Tetragonal HfZr3Au2 from first principles

The starting structure is a guess, made by putting other elements into another crystal's structure, and relaxing or resizing it with learned potentials.

How was it computed?
We optimised the atoms and lattice with plane-wave r2SCAN in our DFT code, keeping the symmetry. We then ran the hybrid HSE06 (our DFT code) on the result. For comparison we relaxed it with PBEsol (our DFT code) and the machine-learned potential SevenNet-l3i5.

Computing times, on virtual CPUs of a shared AMD EPYC server
Method | k-points | One run
r2SCAN (our DFT code) | 11×11×3 | 46 s on 1 CPU
r2SCAN (VASP) | 11×11×3 | not given
PBEsol (our DFT code) | 11×11×3 | 37 s on 1 CPU
r2SCAN+rVV10+SOC (our DFT code) | 11×11×3 | 65 s on 2 CPUs
MGGAC (VASP) | 11×11×3 | not given
HSE06 (our DFT code) | 10×10×3 | 62 s on 6 CPUs
SevenNet-l3i5 | n/a | under 1 s on 1 CPU
One run is the wall time to compute the 6-atom cell from scratch, at fixed geometry with those k-points, plus any analysis of its bands, orbitals and charges, which differs between methods.

HSE06 tends to make a metal's bands too wide and its moments too large, so a GGA is often nearer to measurement. The density of states is a broadened average over interpolated bands, and can be 20% or more from the value at the Fermi level itself.

Where are the atoms?
The crystal is tetragonal, P4mm (No. 99), with a = 3.281 Å, c = 11.669 Å. Its sites are Zr 1a (0, 0, 0.6808), 1b (1/2, 1/2, 0.4988), 1b (1/2, 1/2, 0.1763); Hf 1a (0, 0, 0.9994); Au 1a (0, 0, 0.3395), 1b (1/2, 1/2, 0.8487).

What does the calculation predict?
Property | Method and value
Formation energy (eV/atom) | r2SCAN gives −0.464, PBEsol gives −0.442, SevenNet-l3i5 gives −0.421
Volume per atom (Å³) | r2SCAN gives 20.94, PBEsol gives 20.33, SevenNet-l3i5 gives 21.24
Bulk modulus (GPa) | PBEsol gives 135, SevenNet-l3i5 gives 125
Density of states at E_F (states/eV per atom) | r2SCAN gives 0.40, HSE06 gives 0.32, PBEsol gives 0.47
Shear modulus (GPa) | PBEsol gives 50, SevenNet-l3i5 gives 31
Debye temperature from elasticity (K) | PBEsol gives 254, SevenNet-l3i5 gives 203
Highest phonon at Γ (cm⁻¹) | PBEsol gives 208, SevenNet-l3i5 gives 176

It has no band gap in r2SCAN. It has none in HSE06 either.

What is known of its stability?
At 0 K, PBEsol finds no imaginary vibration at the zone centre.